Relaxed structures from a DFT study of the Σ3 (22-1)/(001)[1-10] asymmetric tilt grain boundary in fluorite CoSi2

They can include metastable forms and reference structures, such as a clean host or a free molecule. Learned potentials proposed many of the starting structures, and made any amorphous part.

One form of the boundary (33 Co and 66 Si atoms), relaxed in r2SCAN:
99
Lattice="3.7587 0 0 0 11.276 -0.0011 -1.8793 2.1115 29.4467" pbc="T T T"
Co 1.879 5.638 0
Si 1.879 1.224 0.426
Si 0 6.892 0.487
Co 0 2.493 0.818
Si 1.879 3.755 1.283
Si 0 9.386 1.38
Co 1.879 10.643 1.82
Si 0 0.629 2.206
Si 1.879 6.246 2.208
Co 0 7.502 2.743
Si 0 3.087 2.963
Si 1.879 8.767 3.116
Co 1.879 4.338 3.519
Si 0 5.605 3.911
Si 1.879 11.201 4.025
Co 0 1.244 4.49
Si 1.879 2.425 4.604
Si 0 8.084 4.901
Co 0 3.761 5.321
Co 1.879 9.296 5.441
Si 0 10.661 5.823
Si 0 5.651 6.604
Si 1.879 7.506 6.642
Si 0 1.87 6.728
Si 1.879 3.783 6.78
Si 1.879 9.975 7.579
Co 1.879 5.782 7.92
Co 1.879 1.933 8.115
Co 0 11.227 8.11
Si 0 5.717 9.344
Si 1.879 7.626 9.316
Si 1.879 3.888 9.376
Si 0 2.064 9.458
Si 0 9.476 9.476
Si 1.879 11.599 9.614
Co 0 7.642 10.607
Co 0 3.907 10.706
Co 0 11.348 10.736
Si 0 5.781 12.03
Si 1.879 7.626 12.028
Si 0 2.01 12.069
Si 1.879 3.881 12.06
Si 0 9.477 12.098
Si 1.879 11.387 12.139
Co 1.879 1.998 13.4
Co 1.879 5.779 13.359
Co 1.879 9.484 13.391
Si 0 2.011 14.713
Si 1.879 3.897 14.705
Si 0 5.759 14.704
Si 1.879 7.626 14.743
Si 0 9.488 14.742
Si 1.879 11.374 14.734
Co 0 11.387 16.047
Co 0 3.9 16.056
Co 0 7.606 16.088
Si 0 1.998 17.308
Si 1.879 3.908 17.349
Si 0 5.759 17.419
Si 1.879 7.604 17.417
Si 0 9.504 17.387
Si 1.879 11.375 17.378
Co 1.879 2.037 18.711
Co 1.879 9.478 18.741
Co 1.879 5.742 18.84
Si 0 1.786 19.833
Si 1.879 3.909 19.971
Si 1.879 11.321 19.989
Si 0 5.759 20.131
Si 1.879 7.668 20.103
Si 0 9.497 20.071
Co 1.879 2.158 21.337
Co 0 11.452 21.332
Co 0 7.603 21.527
Si 0 3.409 21.868
Si 0 9.602 22.667
Si 1.879 11.515 22.718
Si 0 5.879 22.805
Si 1.879 7.733 22.843
Si 1.879 2.723 23.624
Co 0 4.089 24.006
Co 1.879 9.624 24.126
Si 1.879 5.301 24.546
Si 0 10.96 24.843
Co 1.879 12.14 24.957
Si 0 2.184 25.422
Si 1.879 7.78 25.536
Co 0 9.046 25.928
Si 0 4.618 26.331
Si 1.879 10.297 26.484
Co 1.879 5.882 26.704
Si 0 7.139 27.239
Si 1.879 12.756 27.241
Co 0 2.741 27.627
Si 1.879 3.999 28.067
Si 0 9.629 28.163
Co 1.879 10.891 28.629
Si 1.879 6.493 28.96
Si 0 12.16 29.021

One form of the boundary (30 Co and 60 Si atoms), relaxed in r2SCAN:
90
Lattice="3.7587 0 0 0 11.276 -0.0005 0 -3.9892 26.9461" pbc="T T T"
Co 1.879 0 0
Si 1.879 6.88 0.435
Si 0 1.239 0.504
Co 0 8.159 0.826
Si 1.879 9.414 1.306
Si 0 3.727 1.38
Co 1.879 4.987 1.781
Si 1.879 0.608 2.23
Si 0 6.27 2.153
Co 0 1.852 2.76
Si 0 8.774 2.968
Si 1.879 3.11 3.133
Co 1.879 10.011 3.556
Si 1.879 5.585 3.927
Si 0 -0.012 4.056
Co 0 6.898 4.416
Si 1.879 8.078 4.595
Si 0 2.374 4.984
Co 1.879 3.681 5.38
Co 0 9.293 5.357
Si 0 5.053 5.545
Si 0 -0.065 6.652
Si 0 7.374 6.757
Si 1.879 9.294 6.836
Si 1.879 2.095 7.084
Co 0 3.539 7.078
Si 1.879 4.853 7.458
Co 1.879 0.003 7.979
Co 1.879 7.282 8.078
Si 0 3.669 9.334
Si 0 -0.115 9.406
Si 1.879 9.278 9.389
Si 0 7.388 9.469
Si 1.879 1.676 9.562
Si 1.879 5.626 9.673
Co 0 9.292 10.723
Co 0 1.813 10.76
Co 0 5.482 10.84
Si 0 -0.119 12.108
Si 0 7.428 12.139
Si 1.879 9.273 12.109
Si 1.879 1.753 12.153
Si 0 3.63 12.175
Si 1.879 5.54 12.202
Co 1.879 -0.136 13.455
Co 1.879 3.643 13.473
Co 1.879 7.422 13.491
Si 1.879 1.746 14.744
Si 1.879 -1.987 14.837
Si 0 -0.142 14.807
Si 0 3.655 14.771
Si 1.879 5.533 14.793
Si 0 7.405 14.838
Co 0 1.804 16.106
Co 0 -2.006 16.223
Co 0 5.473 16.186
Si 1.879 1.659 17.273
Si 1.879 5.609 17.383
Si 0 -0.102 17.477
Si 0 7.401 17.54
Si 1.879 -1.992 17.557
Si 0 3.616 17.612
Co 1.879 0.004 18.868
Co 1.879 7.283 18.967
Si 1.879 2.432 19.488
Co 0 3.746 19.868
Si 1.879 5.191 19.862
Si 1.879 -2.009 20.11
Si 0 -0.089 20.189
Si 0 7.35 20.294
Si 0 2.232 21.401
Co 0 -2.008 21.589
Co 1.879 3.605 21.566
Si 0 4.911 21.962
Si 1.879 -0.792 22.351
Co 0 0.388 22.53
Si 0 7.297 22.89
Si 1.879 1.701 23.019
Co 1.879 -2.725 23.39
Si 1.879 4.176 23.813
Si 0 -1.489 23.978
Co 0 5.433 24.186
Si 1.879 6.678 24.716
Si 0 1.016 24.793
Co 1.879 2.299 25.165
Si 1.879 -2.128 25.64
Si 0 3.559 25.566
Co 0 -0.873 26.12
Si 0 6.046 26.442
Si 1.879 0.405 26.511

One form of the boundary (27 Co and 54 Si atoms), relaxed in r2SCAN:
81
Lattice="3.7587 0 0 0 11.276 0.0007 -1.8793 -2.1811 24.2994" pbc="T T T"
Co 0 5.638 0
Si 0 1.231 0.422
Si 1.879 6.887 0.531
Co 1.879 2.51 0.796
Si 0 3.762 1.277
Si 1.879 9.361 1.404
Co 0 10.62 1.803
Si 1.879 0.632 2.145
Si 0 6.261 2.228
Co 1.879 7.515 2.82
Si 1.879 3.114 2.94
Si 0 8.768 3.195
Co 0 4.354 3.513
Si 0 -0.045 3.941
Si 1.879 5.592 3.963
Co 1.879 1.257 4.399
Si 0 2.442 4.568
Si 1.879 8.053 5.025
Co 1.879 3.696 5.325
Co 0 9.352 5.556
Si 1.879 10.646 5.625
Si 1.879 5.557 6.686
Si 1.879 1.707 6.754
Si 0 3.651 6.813
Si 0 7.471 6.859
Si 0 -0.225 7.16
Co 0 5.56 7.982
Co 0 1.749 8.086
Co 0 9.192 8.258
Si 0 3.655 9.418
Si 1.879 5.505 9.402
Si 1.879 1.74 9.483
Si 0 7.319 9.529
Si 1.879 9.225 9.52
Si 0 -0.135 9.572
Co 1.879 3.656 10.748
Co 1.879 7.307 10.839
Co 1.879 -0.132 10.853
Si 1.879 1.783 12.122
Si 0 3.632 12.107
Si 1.879 9.221 12.114
Si 0 -0.124 12.185
Si 1.879 5.464 12.193
Si 0 7.313 12.178
Co 0 9.229 13.446
Co 0 1.789 13.461
Co 0 5.441 13.552
Si 1.879 9.231 14.728
Si 0 -0.128 14.78
Si 1.879 1.778 14.77
Si 0 7.356 14.817
Si 0 3.591 14.898
Si 1.879 5.441 14.882
Co 1.879 -0.095 16.042
Co 1.879 7.347 16.213
Co 1.879 3.536 16.317
Si 1.879 9.321 17.139
Si 1.879 1.626 17.441
Si 1.879 5.445 17.487
Si 0 7.389 17.546
Si 0 3.539 17.613
Si 0 -1.55 18.674
Co 1.879 -0.256 18.744
Co 0 5.4 18.975
Si 0 1.044 19.274
Si 1.879 6.654 19.731
Co 0 7.839 19.9
Si 0 3.505 20.336
Si 1.879 9.142 20.359
Co 1.879 4.742 20.786
Si 1.879 0.329 21.105
Si 0 5.983 21.359
Co 0 1.581 21.48
Si 1.879 2.836 22.072
Si 0 8.464 22.154
Co 1.879 -1.523 22.496
Si 0 -0.265 22.896
Si 1.879 5.334 23.022
Co 0 6.586 23.504
Si 0 2.21 23.768
Si 1.879 7.865 23.877

One form of the boundary (58 Co and 116 Si atoms), relaxed in r2SCAN:
174
Lattice="7.5173 0 -0.0018 0 11.276 0.0094 1.882 -4.2971 25.9563" pbc="T T T"
Co 1.873 0.024 0.031
Si 3.762 1.254 0.445
Si 7.514 1.254 0.445
Si 1.879 6.925 0.439
Si 5.638 6.91 0.476
Co 3.755 8.17 0.929
Co 7.521 8.17 0.929
Si 3.747 3.729 1.282
Si 7.529 3.729 1.282
Si 1.879 9.423 1.39
Si 5.638 9.426 1.351
Co 1.879 5.007 1.713
Co 5.638 4.975 1.773
Si 1.879 0.611 2.244
Si 5.638 0.6 2.193
Si 3.747 6.276 2.177
Si 7.529 6.276 2.177
Co 3.769 1.875 2.684
Co 7.508 1.876 2.684
Si 1.88 3.126 3.053
Si 5.638 3.098 3.055
Si 3.758 8.774 3.129
Si 7.518 8.774 3.129
Co 5.638 10.035 3.613
Co 1.879 10.03 3.689
Si 1.879 5.633 3.85
Si 5.638 5.7 3.825
Si 3.764 0.01 4.027
Si 7.512 0.01 4.027
Co 3.776 6.841 4.43
Co 7.5 6.841 4.429
Si 3.8 2.475 4.846
Si 7.478 2.474 4.847
Si 1.879 8.111 4.811
Si 5.638 8.143 4.841
Co 1.881 3.82 5.306
Si 3.836 4.899 5.5
Si 7.441 4.899 5.5
Si 5.637 -0.709 5.764
Si 1.879 -0.633 5.851
Co 5.638 6.206 6.196
Co 1.879 6.27 6.193
Co 3.78 0.631 6.343
Co 7.494 0.629 6.343
Co 5.639 2.66 6.353
Si 1.878 1.9 6.518
Si 1.879 8.15 7.544
Si 5.638 8.223 7.488
Si 3.653 -1.172 7.711
Si 7.624 -1.171 7.713
Si 1.879 4.403 7.655
Si 5.638 4.471 7.738
Si 3.756 6.303 7.658
Si 7.52 6.303 7.659
Si 5.638 0.876 7.769
Si 3.858 2.591 7.846
Si 7.419 2.591 7.848
Co 3.763 8.229 8.821
Co 7.512 8.229 8.821
Co 3.773 0.667 8.983
Co 7.503 0.667 8.984
Co 3.726 4.459 9.01
Co 7.549 4.461 9.012
Si 5.637 8.213 10.248
Si 3.748 -1.216 10.319
Si 7.526 -1.215 10.321
Si 1.88 0.672 10.331
Si 5.638 4.437 10.35
Si 3.751 6.368 10.289
Si 7.52 6.37 10.292
Si 1.879 8.208 10.263
Si 5.637 0.674 10.35
Si 3.746 2.555 10.376
Si 7.528 2.556 10.375
Si 1.879 4.436 10.378
Co 1.881 -1.22 11.641
Co 5.634 -1.208 11.617
Co 1.878 6.364 11.625
Co 5.635 6.358 11.603
Co 1.88 2.536 11.692
Co 5.636 2.539 11.664
Si 3.761 -1.209 12.981
Si 7.512 -1.209 12.966
Si 1.883 0.65 12.995
Si 5.631 0.658 13
Si 3.766 2.546 13.01
Si 7.508 2.542 13.004
Si 1.885 4.459 12.956
Si 5.627 4.455 12.95
Si 3.762 6.342 12.96
Si 7.51 6.351 12.965
Si 1.881 8.209 12.994
Si 5.632 8.21 12.979
Co 7.515 0.636 14.335
Co 3.758 4.462 14.296
Co 7.513 4.464 14.269
Co 3.759 8.208 14.343
Co 7.512 8.22 14.319
Co 3.758 0.643 14.357
Si 3.756 2.564 15.61
Si 7.514 2.565 15.583
Si 1.865 4.445 15.585
Si 5.647 4.445 15.585
Si 3.756 6.327 15.61
Si 7.513 6.329 15.629
Si 1.867 8.216 15.64
Si 5.645 8.217 15.641
Si 3.756 -1.213 15.713
Si 7.514 -1.208 15.698
Si 1.873 0.631 15.669
Si 5.642 0.633 15.671
Co 1.844 2.539 16.949
Co 5.667 2.541 16.95
Co 1.89 6.333 16.976
Co 5.62 6.334 16.978
Co 1.881 -1.229 17.139
Co 5.63 -1.228 17.139
Si 1.974 4.41 18.112
Si 5.535 4.41 18.114
Si 3.755 2.53 18.222
Si 3.755 6.125 18.191
Si 1.769 8.171 18.247
Si 5.741 8.172 18.25
Si 1.873 0.697 18.302
Si 5.637 0.697 18.302
Si 7.514 2.598 18.305
Si 7.514 -1.15 18.416
Si 3.756 -1.223 18.472
Si 7.515 5.101 19.442
Co 3.754 4.34 19.608
Co 1.899 6.372 19.617
Co 5.613 6.37 19.617
Co 7.514 0.731 19.768
Co 3.755 0.795 19.764
Si 7.514 7.634 20.109
Si 3.756 7.71 20.197
Si 1.953 2.102 20.46
Si 5.557 2.101 20.46
Co 7.512 3.181 20.654
Si 3.755 -1.143 21.119
Si 7.514 -1.111 21.149
Si 1.916 4.526 21.114
Si 5.593 4.526 21.114
Co 1.893 0.16 21.531
Co 5.617 0.159 21.531
Si 1.881 6.991 21.934
Si 5.629 6.991 21.934
Si 3.755 1.3 22.135
Si 7.514 1.367 22.11
Co 3.755 -3.034 22.347
Co 7.514 -3.03 22.272
Si 1.875 -1.773 22.831
Si 5.635 -1.773 22.831
Si 3.755 3.902 22.906
Si 7.513 3.874 22.907
Co 1.885 5.125 23.276
Co 5.624 5.125 23.276
Si 7.514 6.39 23.716
Si 1.864 0.725 23.783
Si 5.646 0.725 23.783
Si 3.755 6.401 23.767
Co 3.755 2.026 24.187
Co 7.514 1.993 24.248
Si 3.755 -2.425 24.609
Si 7.514 -2.422 24.571
Si 1.864 3.272 24.678
Si 5.646 3.272 24.678
Co 1.872 -1.17 25.032
Co 5.638 -1.169 25.032
Si 3.755 0.09 25.485
Si 7.514 0.076 25.521
Si 1.879 5.746 25.515
Si 5.631 5.747 25.516
Co 7.52 6.977 25.929

One form of the boundary (28 Co and 56 Si atoms), relaxed in r2SCAN:
84
Lattice="3.7587 0 0 0 11.276 0.0077 0 -0.4773 24.8984" pbc="T T T"
Si 0 1.256 0.449
Si 1.879 6.881 0.516
Co 1.879 2.53 0.839
Si 0 3.779 1.325
Si 1.879 9.347 1.378
Co 0 10.6 1.755
Si 1.879 0.601 2.101
Si 0 6.286 2.221
Co 1.879 7.512 2.799
Si 1.879 3.183 3.031
Si 0 8.786 3.203
Co 0 4.435 3.557
Si 0 -0.03 3.926
Si 1.879 5.64 4.131
Co 1.879 1.248 4.254
Si 0 2.493 4.749
Si 1.879 8.14 4.987
Co 0 9.446 5.481
Si 0 4.891 5.74
Si 1.879 10.717 5.711
Si 1.879 1.811 6.382
Co 1.879 6.23 6.527
Si 0 7.522 6.64
Co 0 2.862 7.071
Co 0 0.042 7.265
Si 0 4.917 8.121
Si 0 9.315 8.326
Si 1.879 7.37 8.432
Si 1.879 3.232 8.477
Si 1.879 -0.164 8.606
Si 0 1.537 8.881
Co 1.879 5.321 9.377
Co 1.879 9.115 9.715
Co 1.879 1.652 10.098
Si 0 5.37 10.768
Si 1.879 7.149 10.977
Si 0 9.098 11.062
Si 1.879 3.639 11.16
Si 1.879 10.947 11.162
Si 0 1.786 11.355
Co 0 -0.23 12.449
Co 0 6.983 12.372
Co 0 3.833 12.527
Si 0 9.03 13.544
Si 1.879 -0.131 13.737
Si 1.879 7.176 13.738
Si 0 1.717 13.837
Si 1.879 3.667 13.922
Si 0 5.446 14.13
Co 1.879 9.164 14.801
Co 1.879 1.7 15.184
Co 1.879 5.495 15.522
Si 0 9.278 16.018
Si 1.879 -0.297 16.285
Si 1.879 7.583 16.421
Si 1.879 3.445 16.467
Si 0 1.501 16.573
Si 0 5.899 16.778
Co 0 10.773 17.633
Co 0 7.953 17.828
Si 0 3.294 18.258
Co 1.879 4.586 18.372
Si 1.879 9.005 18.517
Si 1.879 0.099 19.187
Si 0 5.924 19.159
Co 0 1.369 19.417
Si 1.879 2.675 19.911
Si 0 8.323 20.15
Co 1.879 9.568 20.645
Si 1.879 5.175 20.768
Si 0 10.845 20.973
Co 0 6.381 21.342
Si 0 2.03 21.695
Si 1.879 7.632 21.867
Co 1.879 3.304 22.1
Si 0 4.529 22.678
Si 1.879 10.214 22.798
Co 0 0.216 23.143
Si 1.879 1.468 23.521
Si 0 7.037 23.574
Co 1.879 8.285 24.06
Si 1.879 3.934 24.383
Si 0 9.559 24.45
Co 0 5.161 24.898

One form of the boundary (29 Co and 58 Si atoms), relaxed in r2SCAN:
87
Lattice="3.7587 0 0 0 11.276 0.0006 -1.8793 -5.4328 26.2208" pbc="T T T"
Si 0.94 8.465 0.023
Co 2.819 9.721 0.478
Si 2.819 5.323 0.871
Si 0.94 10.981 0.896
Co 0.94 6.574 1.349
Si 0.94 2.18 1.739
Si 2.819 7.837 1.79
Co 2.819 3.434 2.189
Si 0.94 4.683 2.658
Si 2.819 10.343 2.68
Co 0.94 0.347 3.131
Si 0.94 7.156 3.528
Si 2.819 1.589 3.593
Co 2.819 8.432 4.041
Si 0.94 9.722 4.318
Si 2.819 3.997 4.358
Co 0.94 5.262 4.924
Si 2.819 6.546 5.178
Si 0.94 1.104 5.264
Co 2.819 2.282 5.83
Si 2.819 8.703 6.417
Co 2.819 4.794 6.591
Si 0.94 -0.967 6.657
Si 0.94 3.383 6.687
Si 0.94 6.122 7.055
Co 0.94 1.117 7.596
Co 0.94 8.406 7.846
Si 2.819 4.832 8.881
Si 2.819 1.043 8.959
Si 0.94 -0.817 9.102
Si 0.94 2.858 9.14
Si 2.819 8.509 9.189
Si 0.94 6.712 9.341
Co 2.819 -0.818 10.386
Co 2.819 3.005 10.352
Co 2.819 6.556 10.502
Si 0.94 -0.832 11.749
Si 2.819 1.083 11.682
Si 0.94 2.952 11.746
Si 2.819 8.546 11.768
Si 2.819 4.751 11.893
Si 0.94 6.651 11.876
Co 0.94 1.083 13.03
Co 0.94 -2.716 13.111
Co 0.94 4.762 13.191
Si 0.94 -0.806 14.345
Si -0.94 1.094 14.328
Si -0.94 -2.701 14.453
Si 0.94 2.893 14.475
Si -0.94 4.761 14.539
Si 0.94 6.676 14.472
Co -0.94 -0.711 15.719
Co -0.94 6.663 15.835
Co -0.94 2.839 15.869
Si 0.94 -0.868 16.88
Si -0.94 -2.665 17.032
Si 0.94 2.986 17.081
Si 0.94 6.661 17.119
Si -0.94 1.012 17.34
Si -0.94 4.802 17.262
Co 0.94 -2.561 18.375
Co 0.94 4.728 18.626
Si 0.94 -0.277 19.166
Si 0.94 2.461 19.534
Co -0.94 1.051 19.63
Si 0.94 6.812 19.564
Si -0.94 -2.858 19.804
Co -0.94 3.563 20.391
Si -0.94 -0.702 21.043
Si 0.94 4.741 20.957
Co 0.94 0.582 21.297
Si 0.94 -3.877 21.903
Si -0.94 1.848 21.863
Co -0.94 -2.588 22.18
Si -0.94 4.255 22.628
Si 0.94 -1.311 22.693
Co 0.94 5.497 23.09
Si -0.94 -4.498 23.541
Si 0.94 1.162 23.563
Co -0.94 2.41 24.032
Si -0.94 -1.992 24.432
Si 0.94 3.665 24.482
Co 0.94 -0.729 24.872
Si 0.94 -5.136 25.325
Si -0.94 0.522 25.35
Co -0.94 -3.876 25.743
Si 0.94 -2.621 26.198
